Relaxed surfaces of SeTe2Zn3 (Imm2)

Miller indices refer to the conventional cell with roughly a = 4.2 Å, b = 12.7 Å, c = 6.0 Å. A slab's termination, or an adsorbate's site, needn't be the most stable one. Unless it was free, the lattice is the bulk crystal's, which may come from another functional.

A (010) slab (2 Se, 4 Te and 6 Zn atoms), relaxed in r2SCAN:
12
Lattice="4.2252 0 0 0 5.9475 0 0 0 24.7793" pbc="T T F"
Te 0 0.063 6.933
Zn 2.113 4.788 7.748
Zn 0 1.541 9.107
Se 2.113 2.91 9.252
Zn 2.113 4.337 11.277
Te 0 5.918 11.272
Zn 0 1.363 13.502
Te 2.113 2.945 13.508
Se 0 5.884 15.527
Zn 2.113 4.515 15.672
Zn 0 1.814 17.032
Te 2.113 3.037 17.846

A (100) slab (5 Se, 10 Te and 15 Zn atoms), relaxed in r2SCAN:
30
Lattice="5.9475 0 0 0 12.6647 0 0 0 22.7105" pbc="T T F"
Te 0.026 4.243 6.896
Te 0.026 8.421 6.896
Se 5.939 0 7.114
Zn 1.13 2.029 7.627
Zn 1.13 10.635 7.627
Zn 1.311 6.332 7.713
Zn 4.584 4.321 9.132
Zn 4.584 8.344 9.132
Zn 4.738 0 9.241
Te 3.133 2.104 9.243
Te 3.133 10.56 9.243
Se 3.134 6.332 9.29
Se 0.133 0 11.355
Zn 1.56 2.027 11.355
Te 0.116 4.251 11.355
Zn 1.764 6.332 11.355
Te 0.116 8.414 11.355
Zn 1.56 10.638 11.355
Se 3.134 6.332 13.421
Zn 4.738 0 13.47
Te 3.133 2.104 13.467
Te 3.133 10.56 13.467
Zn 4.584 4.321 13.578
Zn 4.584 8.344 13.578
Zn 1.311 6.332 14.997
Zn 1.13 2.029 15.083
Zn 1.13 10.635 15.083
Se 5.939 0 15.596
Te 0.026 4.243 15.814
Te 0.026 8.421 15.814

A (132) slab (5 Se, 10 Te and 15 Zn atoms), relaxed in r2SCAN with the first 6 atoms held:
30
Lattice="7.3079 0 0 -0.0228 10.3336 0 0 0 22.8825" pbc="T T F"
Zn 2.337 6.044 11.344
Te 2.395 3.418 11.444
Se 7.275 10.319 11.438
Zn 7.234 2.487 11.538
Te 4.853 6.863 11.461
Zn 4.959 9.489 11.456
Te 4.888 6.723 7.001
Te 0.143 10.2 7.019
Se 2.436 3.468 7.182
Zn 0.416 2.326 7.743
Zn 5.175 9.185 7.66
Zn 2.642 5.766 7.854
Zn 3.542 2.618 9.174
Zn 6.104 6.06 9.25
Te 3.595 10.317 9.342
Te 6.051 3.42 9.366
Se 1.136 6.906 9.365
Zn 1.102 9.415 9.351
Se 6.049 3.416 13.533
Te 1.142 6.903 13.526
Zn 1.066 9.549 13.543
Te 3.625 0.005 13.553
Zn 3.688 2.644 13.68
Zn 6.009 5.906 13.672
Zn 0.245 2.394 15.113
Zn 2.836 5.829 15.142
Zn 5.168 9.058 15.155
Se 4.958 6.743 15.718
Te 2.497 3.399 15.905
Te 0.027 10.263 15.856

A (130) slab (10 Se, 20 Te and 30 Zn atoms), relaxed in r2SCAN:
60
Lattice="5.9475 0 0 0 17.9184 0 0 0 29.3502" pbc="T T F"
Zn 1.487 10.463 8.385
Te 5.81 0.134 8.529
Te 3.208 8.751 8.535
Te 3.214 2.842 8.575
Zn 1.522 4.581 8.555
Te 5.787 12.243 8.584
Zn 1.558 16.304 8.622
Se 5.811 6.081 8.787
Se 3.161 14.723 8.792
Zn 1.478 7.434 10.118
Zn 4.45 16.374 10.134
Zn 1.469 1.551 10.179
Zn 4.601 4.435 10.242
Zn 4.441 10.538 10.161
Zn 1.62 13.401 10.249
Te 3.001 0.026 11.706
Se 0.055 2.953 11.68
Te 3.001 5.951 11.697
Te 0.048 9.02 11.68
Se 2.998 11.893 11.675
Te 0.047 14.943 11.721
Zn 1.444 4.387 13.116
Zn 4.403 13.347 13.084
Zn 4.639 1.495 13.179
Zn 4.448 7.552 13.232
Zn 1.659 10.451 13.194
Zn 1.469 16.514 13.291
Se 0.029 0.013 14.689
Te 3.02 2.965 14.666
Te 0.046 5.994 14.684
Se 3.003 8.946 14.662
Te 0.044 11.946 14.652
Te 3.018 14.932 14.698
Zn 1.474 1.407 16.118
Zn 4.442 10.364 16.059
Zn 4.417 4.572 16.235
Zn 1.665 7.464 16.171
Zn 4.632 16.426 16.156
Zn 1.429 13.531 16.266
Te 0.028 8.933 17.644
Te 3.02 11.934 17.63
Te 0.027 3.008 17.653
Se 3.029 6.007 17.67
Se 0.024 14.985 17.675
Te 3.022 17.857 17.671
Zn 1.627 4.524 19.108
Zn 4.594 13.477 19.101
Zn 4.451 1.525 19.232
Zn 4.442 7.409 19.171
Zn 1.476 10.504 19.217
Zn 1.468 16.34 19.189
Se 2.838 2.878 20.563
Se 0.187 12.155 20.558
Zn 4.531 10.574 20.728
Te 0.235 0.209 20.815
Zn 4.496 4.378 20.795
Te 0.241 6.118 20.776
Te 2.836 8.825 20.821
Te 2.813 14.635 20.766
Zn 4.461 16.415 20.965
